Relaxed structures from a DFT study of gaseous SiHF2I; name: difluoroiodosilane

They can include metastable forms and fragments. An ion may have rearranged or come apart. Learned potentials proposed many of the starting structures.

The neutral form of SiHF2I (2 F, 1 H, 1 I and 1 Si atoms, singlet), relaxed in ωB97X-D3(BJ):
5
pbc="F F F"
Si 0.061 0.105 -0.109
H 1.479 0.404 -0.326
F -0.573 -0.437 -1.457
F -0.701 1.441 0.274
I -0.267 -1.513 1.617

The cation of SiHF2I (2 F, 1 H, 1 I and 1 Si atoms, charge +1, doublet), relaxed in ωB97X-D3(BJ):
5
pbc="F F F"
Si 0.1 0.211 -0.222
H 1.538 0.426 -0.298
F -0.539 -0.536 -1.432
F -0.736 1.411 0.313
I -0.363 -1.512 1.639

The anion of SiHF2I (2 F, 1 H, 1 I and 1 Si atoms, charge -1, doublet), relaxed in ωB97X-D3(BJ):
5
pbc="F F F"
Si 0.1 -0.259 -0.202
H -0.362 -0.705 1.154
F 1.192 -1.472 -0.537
F 1.164 0.943 0.103
I -2.095 1.493 -0.518
